Relaxed structures: amorphous Al39Hf34Sr27 oxide

A learned potential made each cell by melting and quenching, and DFT then relaxed it at 0 K.

A cell of the glass, with its volume free (Al16Hf14O63Sr11), relaxed in r2SCAN+rVV10:
104
Lattice="11.2571 0 0 0 11.2571 0 0 0 11.2571" pbc="T T T"
Sr 1.563 8.965 0.017
Hf 0.028 1.392 0.235
Al 6.993 4.154 0.46
O 1.562 0.197 0.802
O 0.922 6.64 0.834
Sr 4.668 6.731 0.806
O 3.677 1.819 0.923
O 7.527 2.607 1.129
Hf 1.55 4.76 1.094
O 6.035 8.705 1.075
O 0.566 3.018 1.34
Al 9.856 10.33 1.256
O 10.73 8.831 1.407
O 6.864 5.552 1.513
O 3.352 8.787 1.488
Al 7.683 8.465 1.587
O 3.462 4.46 1.707
O 8.216 10.123 1.794
Sr 4.968 10.812 1.807
O 10.174 0.715 1.902
O 9.812 5.849 1.856
Al 8.198 5.851 2.604
Hf 11.226 7.217 2.57
Sr 9.707 3.018 2.765
Sr 2.07 1.661 3.012
O 1.339 5.514 3.136
O 7.956 7.541 3.064
Al 3.229 8.342 3.139
O 4.077 6.776 3.228
O 1.489 8.401 3.573
O 6.063 0.691 3.725
Hf 3.653 4.865 3.706
O 8.166 4.604 3.809
O 3.982 2.89 3.994
Sr 8.413 11.049 4.007
O 4.304 9.287 4.16
O 10.224 9.261 4.256
O 0.929 0.127 4.4
O 10.48 6.627 4.428
O 0.479 3.244 4.466
Al 0.644 9.683 4.497
Sr 5.913 7.363 4.788
O 9.424 1.864 4.949
O 3.47 0.408 5.139
Hf 5.222 1.751 5.085
Hf 0.51 5.187 5.059
O 5.127 5.003 5.191
O 2.536 5.074 5.368
O 7.549 9.099 5.431
Hf 9.206 7.97 5.465
Al 4.441 10.221 5.618
Hf 8.141 4.516 5.809
Al 10.814 2.532 5.88
O 6.984 2.62 5.895
Al 1.85 0.253 5.964
O 7.926 6.457 5.987
O 10.141 4.303 6.068
O 1.366 9.665 6.156
O 5.651 0.041 6.401
Al 8.383 1.644 6.374
O 8.249 11.23 6.6
O 0.975 1.712 6.669
O 5.151 8.922 6.748
Hf 3.877 4.664 6.752
O 0.756 6.324 6.821
Al 6.918 10.043 6.805
O 4.147 2.705 7.078
O 10.099 8.527 7.153
O 9.69 2.143 7.481
O 2.798 0.285 7.604
O 4.53 6.243 7.726
Hf 0.793 8.237 7.652
O 7.789 4.328 7.801
O 2.095 4.269 7.914
Al 4.462 7.963 8.074
Hf 2.322 2.271 8.231
O 2.87 8.623 8.214
Al 0.84 5.443 8.42
Sr 9.823 10.836 8.396
O 7.216 9.774 8.53
Sr 5.504 0.995 8.727
Al 2.481 10.275 8.736
O 0.768 9.863 8.956
Hf 9.103 3.443 9.062
O 10.722 4.62 9.085
Sr 6.489 5.714 9.114
O 0.776 7.007 9.279
O 7.664 1.829 9.381
O 5.32 7.93 9.632
O 3.707 2.178 9.749
O 1.28 1.515 9.838
O 3.403 10.682 10.152
Hf 6.667 9.218 10.374
O 8.172 4.676 10.477
O 9.749 2.405 10.718
O 2.487 4.394 10.687
Sr 9.979 6.472 10.706
Al 2.805 0.921 10.901
O 5.427 4.205 10.881
O 9.748 11.037 10.86
O 6.456 11.161 10.935
O 8.195 8.126 11.092
Hf 8.074 1.15 11.164
Al 3.897 3.371 11.226

A cell of the glass, with its volume free (Al16Hf14O63Sr11), relaxed in r2SCAN+rVV10:
104
Lattice="11.1583 0 0 0 11.1583 0 0 0 11.1583" pbc="T T T"
O 4.31 8.305 0.024
O 9.574 8.173 0.099
O 6.4 1.024 0.212
Sr 2.522 6.566 0.235
Hf 6.924 5.614 0.322
O 8.963 5.175 0.483
O 0.225 5.941 0.546
O 1.487 8.825 0.729
Al 8.019 8.9 0.698
O 3.095 11.051 0.673
Al 0.709 4.228 0.789
O 8.581 2.533 1.212
Al 7.607 1.075 1.465
O 7.355 7.414 1.494
Sr 4.31 1.748 1.695
O 2.255 4.467 1.661
Hf 3.159 9.279 1.693
O 7.733 10.428 1.734
O 6.887 4.702 2.131
Sr 11.042 7.775 2.183
O 10.937 3.993 2.434
Hf 8.889 4.368 2.524
O 3.146 7.375 2.704
O 4.535 10.473 2.884
O 6.685 1.309 2.989
O 4.854 3.552 3.192
Sr 5.073 6.078 3.194
O 9.218 8.838 3.196
Al 7.973 7.569 3.292
O 8.965 6.127 3.376
Hf 1.481 4.485 3.458
O 1.912 9.396 3.513
Hf 6.395 10.374 3.46
O 6.403 8.373 3.68
O 2.2 2.61 3.928
O 0.747 6.425 4.097
O 8.473 3.265 4.156
Hf 6.469 2.942 4.286
Al 3.717 3.337 4.522
O 3.145 5.093 4.511
Hf 2.353 7.743 4.641
Sr 2.858 0.136 4.739
Al 9.281 9.308 4.861
O 4.661 1.909 5.034
Sr 10.291 1.851 4.981
O 8.778 10.975 4.95
O 0.438 4.068 5.336
O 5.834 4.669 5.413
O 4.178 7.214 5.402
O 6.143 10.758 5.4
O 8.157 7.977 5.45
Al 0.071 5.792 5.65
O 10.502 8.67 5.953
O 6.83 2.28 6.237
O 2.462 9.165 6.218
Sr 6.014 8.518 6.295
Al 1.595 3.281 6.439
O 3.369 3.584 6.396
Hf 4.366 5.534 6.443
O 1.33 1.55 6.458
O 9.728 5.882 6.492
O 1.449 6.537 6.54
Hf 7.627 0.372 6.604
Al 9.295 7.544 6.706
O 3.723 0.28 7.042
O 9.361 1.315 7.125
Hf 4.831 1.973 7.083
Sr 7.688 4.605 7.463
O 5.799 6.402 7.588
Al 3.292 9.846 7.591
O 7.786 9.845 7.613
O 1.096 4.161 7.884
Sr 0.49 8.882 7.954
Al 1.948 1.056 8.066
Al 1.618 5.84 8.147
O 6.152 0.935 8.342
O 5.404 3.568 8.317
O 4.502 8.861 8.368
O 3.385 5.802 8.452
O 9.34 7.799 8.483
O 3.171 2.195 8.628
O 2.046 10.545 8.712
Al 9.88 1.041 8.76
O 0.415 1.674 8.97
Al 8.608 9.368 9.1
O 10.023 10.495 9.224
O 0.747 6.829 9.269
Al 0.377 3.473 9.414
O 9.991 4.525 9.353
Hf 5.129 7.145 9.427
Hf 3.765 3.902 9.606
O 8.687 1.961 9.692
Hf 6.535 2.274 9.842
O 6.991 6.915 9.944
O 7.386 4.055 10.174
Sr 5.1 10.447 10.237
O 1.832 4.187 10.303
Hf 10.112 6.471 10.253
O 7.407 9.539 10.347
O 4.836 5.537 10.704
O 4.794 2.837 10.822
Al 9.12 3.43 10.759
Sr 0.895 10.924 10.93
O 10.904 3.021 11.091

A cell of the glass, with its volume free (Al16Hf13O61Sr11), relaxed in r2SCAN+rVV10:
101
Lattice="11.1645 0 0 0 11.1645 0 0 0 11.1645" pbc="T T T"
O 5.502 2.902 0.022
Al 1.639 8.519 0.278
O 2.522 1.446 0.608
O 7.644 1.192 0.692
O 7.327 4.871 0.702
O 11.146 8.482 0.694
Al 8.798 5.946 0.752
O 4.216 5.437 0.872
O 5.54 7.743 0.867
Hf 7.297 8.666 1.05
Al 2.851 6.456 1.051
O 8.876 10.223 1.102
Al 0.474 4.476 1.321
O 0.354 0.123 1.368
Hf 6.807 2.999 1.488
Al 10.544 9.85 1.594
O 2.642 8.084 1.665
O 10.125 5.274 1.764
Hf 5.92 5.942 1.882
O 1.752 5.481 2.016
Al 7.801 0.18 2.235
O 7.785 6.94 2.187
O 0.314 3.119 2.449
Hf 1.69 1.433 2.627
O 6.846 9.857 2.673
O 8.432 3.429 2.843
O 5.705 4.095 2.817
O 6.727 1.475 2.969
Sr 4.292 9.122 3.008
O 3.153 2.518 3.169
Sr 0.15 6.996 3.191
O 10.683 9.347 3.273
O 2.477 10.781 3.278
Al 10.079 3.887 3.364
O 4.979 6.699 3.47
O 8.894 0.467 3.728
Sr 3.404 4.723 3.769
Al 8.147 2.106 4.029
O 0.617 0.995 4.39
Sr 5.056 1.99 4.514
O 10.471 5.14 4.56
O 1.741 8.195 4.601
Sr 8.48 9.204 4.555
Hf 1.02 10.119 4.556
O 9.787 2.649 4.719
Al 10.166 0.905 5.122
Al 5.496 6.848 5.127
O 4.628 8.354 5.407
O 7.322 2.313 5.566
O 7.13 7.198 5.6
O 10.39 10.324 5.709
Sr 8.118 4.813 5.772
O 5.184 5.284 5.859
O 3.23 3.119 6.002
Sr 0.643 3.513 6.208
Hf 2.882 8.257 6.21
O 2.159 10.183 6.323
O 5.057 0.483 6.454
O 2.599 6.267 6.577
O 7.961 10.736 6.708
O 10.01 1.378 6.885
O 9.039 8.194 7.084
Al 7.302 7.859 7.234
Hf 3.896 4.624 7.289
Hf 3.518 1.48 7.364
Al 9.612 9.872 7.362
Al 6.266 10.689 7.351
O 1.478 1.306 7.541
Hf 8.047 1.789 7.477
O 6.058 9 7.708
O 7.771 3.655 7.829
O 0.003 9.414 8.137
O 2.102 4.505 8.339
O 2.661 8.416 8.258
O 4.407 2.947 8.406
O 10.777 3.421 8.399
Hf 1.663 10.402 8.411
Al 10.892 1.673 8.482
O 7.549 6.78 8.59
O 6.733 0.625 8.747
O 11.16 6.366 8.744
Hf 2.025 6.457 8.661
O 3.593 0.069 8.778
O 4.27 5.928 8.837
O 9.2 1.343 9.217
Hf 9.368 7.474 9.199
O 8.917 9.581 9.21
Sr 6.587 4.67 9.531
Al 10.804 4.707 9.539
O 0.534 0.606 9.659
Sr 4.834 8.24 9.664
O 9.36 5.443 10.228
Hf 8.152 11.129 10.222
Sr 3.195 3.622 10.6
O 2.22 7.005 10.625
O 2.115 9.948 10.578
Sr 4.892 0.683 10.677
O 0.773 4.283 10.817
O 6.505 9.944 10.796
Al 1.364 0.319 11.128
O 8.612 7.596 11.082

A cell of the glass, with its volume free (Al16Hf14O63Sr11), relaxed in r2SCAN+rVV10:
104
Lattice="11.0648 0 0 0 11.0648 0 0 0 11.0648" pbc="T T T"
Sr 7.127 2.38 0.268
O 4.856 10.101 0.262
O 9.796 1.314 0.47
O 2.828 5.95 0.508
O 10.879 6.595 0.48
Sr 1.088 1.608 0.698
O 5.408 7.777 0.737
Hf 1.123 4.995 1.166
Hf 6.727 9.432 1.159
O 3.447 1.27 1.3
Hf 3.471 8.464 1.418
O 7.714 0.077 1.454
O 10.315 4.21 1.512
Sr 5.009 5.494 1.51
Sr 8.53 5.822 1.611
Hf 10.557 8.308 1.572
O 1.441 8.778 1.554
O 8.276 8.286 1.716
Al 9.382 0.459 1.99
O 5.437 3.17 2.17
O 2.084 3.391 2.225
O 8.077 2.922 2.504
O 10.112 10.009 2.67
Al 9.778 3.155 2.757
O 3.62 9.941 2.756
O 10.523 1.566 2.934
Hf 3.697 2.402 2.9
O 3.812 7.141 2.899
O 1.071 5.904 3.01
O 6.32 9.404 3.188
Al 6.716 3.576 3.311
O 9.834 7.278 3.336
O 6.93 5.35 3.37
Sr 1.371 10.116 3.747
Hf 8.416 9.015 3.811
Al 4.951 10.321 3.824
O 5.356 0.996 4.038
O 3.931 4.46 4.06
O 10.036 4.072 4.239
Hf 2.67 6.203 4.187
O 2.742 1.348 4.497
O 8.312 10.874 4.457
Hf 10.7 5.955 4.639
O 1.47 7.919 4.673
Sr 0.726 2.59 4.919
Al 7.228 6.18 4.903
O 6.316 3.277 5.037
O 7.373 7.896 5.192
O 1.343 4.898 5.328
Al 6.155 1.563 5.516
Al 4.97 4.434 5.493
O 9.721 9.002 5.514
O 4.244 10.097 5.462
O 8.835 5.863 5.608
Al 3.513 0.589 5.923
O 5.85 5.846 5.896
O 10.675 0.986 6.298
O 2.957 6.657 6.258
Hf 9.054 10.784 6.31
Al 1.534 7.796 6.428
O 7.555 1.189 6.506
O 11.052 6.877 6.579
Sr 5.105 8.046 6.66
O 4.806 1.505 6.754
O 3.897 4.142 6.802
Hf 9.034 7.547 6.922
Sr 8.552 3.57 7
O 2.278 0.319 7.219
Hf 2.043 4.945 7.248
O 7.966 9.355 7.467
Al 0.513 0.386 7.699
O 0.116 4.156 7.731
O 1.989 8.886 7.679
O 7.936 6.019 8.047
O 10.468 10.163 8.075
O 6.306 3.595 8.19
O 2.374 3.074 8.314
Sr 6.333 0.183 8.387
Al 2.953 10.137 8.441
Hf 4.399 3.013 8.507
O 4.625 9.639 8.532
O 2.04 6.145 8.823
O 9.704 7.702 8.823
Al 0.786 3.129 8.985
O 0.189 1.48 9.089
Hf 6.389 5.389 9.121
O 5.119 7.006 9.087
O 8.452 0.407 9.322
O 8.991 3.134 9.417
Hf 8.909 9.483 9.427
Sr 9.895 5.354 9.62
O 4.375 4.674 9.686
Al 9.603 1.582 9.829
Sr 0.921 8.239 9.768
O 4.9 1.571 9.89
Al 3.447 6.316 9.892
Al 5.093 8.608 10.03
O 2.525 10.952 9.959
O 6.979 9.127 10.109
O 3.298 8.151 10.362
O 0.885 3.796 10.566
Al 3.929 0.456 10.888
O 7.089 5.043 10.909
O 10.14 9.364 10.991

A cell of the glass, with its volume free (Al16Hf14O63Sr11), relaxed in r2SCAN+rVV10:
104
Lattice="11.1978 0 0 0 11.1978 0 0 0 11.1978" pbc="T T T"
Al 5.183 3.254 0.007
Al 1.935 3.157 0.086
O 0.386 11.057 0.057
O 1.321 4.734 0.312
O 10.731 6.545 0.329
Sr 7.661 0.539 0.396
Sr 9.483 4.271 0.436
O 3.626 2.685 0.601
O 7.542 5.86 0.563
Sr 9.899 8.776 0.884
O 5.428 10.935 0.996
O 6.471 3.062 1.189
Al 0.007 1.049 1.328
O 9.594 1.781 1.377
O 1.336 2.18 1.442
Sr 4.447 8.584 1.638
O 2.802 6.731 1.674
Hf 0.823 6.063 1.916
Al 7.141 6.457 2.143
O 7.883 8.003 2.217
O 3.08 0.358 2.328
O 5.396 6.494 2.262
O 8.642 10.545 2.397
O 0.23 7.934 2.502
Al 2.869 2.369 2.556
O 10.579 4.764 2.65
Hf 5.149 0.26 2.841
O 11.15 0.312 2.93
O 2.688 4.14 2.898
O 4.615 2.202 3.24
Hf 6.461 3.235 3.163
O 7.678 5.29 3.329
Hf 3.721 5.797 3.305
O 6.921 1.161 3.433
Hf 9.172 1.036 3.481
O 2.408 9.139 3.637
O 8.49 2.998 3.712
Al 9.235 4.587 3.735
Hf 8.45 9.002 3.845
O 5.022 9.762 3.793
Hf 1.753 11.139 3.892
O 1.578 6.236 3.954
O 2.078 1.91 4.17
O 5.196 4.506 4.171
O 9.807 7.701 4.54
Hf 0.807 8.036 4.455
Sr 0.903 3.951 4.783
O 4.177 7.17 4.842
Al 3.764 9.095 4.967
O 8.846 10.762 5.01
O 7.115 8.518 5.077
O 0.431 10.101 5.218
O 10.29 1.685 5.268
O 9.864 4.935 5.318
Sr 6.437 6.286 5.447
O 3.189 10.877 5.367
Sr 3.927 2.686 5.654
Al 9.757 6.593 5.922
O 2.317 8.249 6.039
Hf 10.372 11.165 6.285
O 2.56 5.325 6.406
Sr 6.758 10.543 6.353
Al 3.455 6.866 6.504
O 0.057 7.27 6.472
O 4.602 9.241 6.701
O 8.391 6.352 6.961
O 5.803 3.564 7.113
O 5.049 0.915 7.218
Sr 9.369 3.221 7.19
O 2.445 1.537 7.317
O 4.975 6.446 7.442
Hf 3.363 10.97 7.375
O 0.614 3.623 7.493
O 7.773 1.465 7.704
O 9.699 9.824 7.702
Al 1.696 4.926 7.893
Hf 1.201 8.172 7.857
Al 6.174 2.021 7.996
O 10.872 1.053 8.106
O 1.436 10.22 8.099
Al 1.122 2.122 8.248
O 3.045 7.618 8.361
O 6.881 9.157 8.436
Hf 5.054 4.698 8.532
Hf 4.986 8.515 8.624
Al 8.344 6.129 8.665
O 0.878 6.24 8.797
O 3.095 4.472 8.869
Al 8.542 9.183 8.891
O 6.769 5.672 9.182
O 4.052 10.172 9.199
O 9.626 5.112 9.288
O 9.001 7.569 9.438
Hf 10.991 10.587 9.413
O 5.639 2.66 9.591
O 0.16 8.539 9.642
Al 10.622 6.655 9.789
O 1.541 2.144 9.926
O 9.079 10.281 10.181
Sr 2.825 6.327 10.504
O 5.186 7.622 10.501
O 4.922 4.933 10.737
Al 6.17 6.179 10.783
Sr 3.108 0.34 11.032

A cell of the glass, with its volume free (Al16Hf14O63Sr11), relaxed in r2SCAN+rVV10:
104
Lattice="11.0599 0 0 0 11.0599 0 0 0 11.0599" pbc="T T T"
O 0.716 1.298 0.042
Hf 5.175 9.31 0.04
Sr 5.07 3.519 0.058
Al 1.712 9.035 0.098
O 10.227 5.582 0.374
O 7.632 7.391 0.575
Al 0.796 6.232 0.732
O 2.597 5.811 0.814
O 6.664 1.818 0.934
O 0.734 7.967 1.053
O 7.023 9.862 1.15
O 2.171 10.325 1.163
O 4.691 10.827 1.323
Hf 10.197 0.251 1.354
O 8.634 3.582 1.42
Hf 2.196 1.436 1.554
Hf 8.512 5.584 1.64
Al 6.266 0.318 1.781
O 4.555 8.265 1.759
O 9.68 9.479 1.822
Al 8.091 8.543 1.943
O 6.501 5.531 2.152
Al 7.636 2.41 2.302
O 1.772 3.297 2.257
O 4.321 3.723 2.438
Al 5.56 7.027 2.475
O 8.912 1.21 2.554
O 9.232 7.252 2.635
O 0.542 0.872 2.688
Hf 2.664 4.998 2.699
O 0.707 5.945 2.693
Sr 10.604 3.089 2.812
Hf 3.49 9.831 2.75
O 3.23 0.76 3.19
Hf 10.984 8.234 3.187
O 6.829 7.978 3.307
O 6.28 1.043 3.374
O 4.404 6.188 3.55
O 1.885 8.961 3.572
O 9.417 4.985 3.731
O 7.34 3.383 3.775
Hf 5.574 4.422 3.762
O 10.107 9.589 4.504
O 4.555 10.004 4.512
Hf 4.529 1.245 4.72
O 2.191 5.195 4.685
Hf 0.13 5.442 4.875
Al 8.262 4.487 4.995
Al 6.985 7.401 4.986
O 6.822 5.592 5.102
O 0.291 7.377 5.102
Sr 1.026 11.05 5.134
Sr 8.143 1.051 5.154
O 0.096 3.384 5.224
O 4.791 3.28 5.253
Sr 3.035 7.596 5.415
O 7.469 9.826 5.511
O 2.965 1.214 5.837
Al 5.736 9.836 5.842
Al 9.081 9.199 5.893
O 8.428 7.555 5.977
O 5.637 7.92 5.995
O 5.802 0.666 6.227
O 8.148 3.221 6.304
Sr 2.462 3.397 6.318
O 9.379 5.289 6.295
O 10.193 1.381 6.744
O 2.045 9.327 6.862
Hf 10.124 3.323 7.024
O 0.728 5.128 7.122
Sr 5.901 4.169 7.332
Al 8.461 6.442 7.327
O 9.765 9.405 7.477
O 4.993 9.689 7.499
Sr 0.371 7.67 7.732
Al 5.515 7.898 7.847
O 6.785 6.414 8.061
O 3.824 7.401 8.151
Hf 5.691 0.584 8.321
Hf 2.961 9.738 8.534
Sr 10.87 0.162 8.63
O 7.456 0.148 8.737
O 2.316 0.535 8.715
O 1.113 2.958 8.689
Al 1.399 4.689 8.69
O 3.2 4.742 8.666
O 9.343 6.756 8.816
O 5.818 2.477 8.927
O 9.653 3.887 8.929
O 1.128 9.269 9.523
O 6.22 8.286 9.564
Sr 8.537 9.289 9.719
Al 1.903 1.84 9.814
O 1.183 6.06 9.813
O 4.63 10.648 9.753
Al 9.426 5.328 9.868
Hf 3.357 6.367 9.886
Sr 8.136 2.237 10.059
Al 6.78 6.585 10.146
O 7.771 5.141 10.488
O 5.166 5.967 10.527
O 3.313 8.453 10.478
O 9.412 0.268 10.619
O 3.117 2.246 10.979
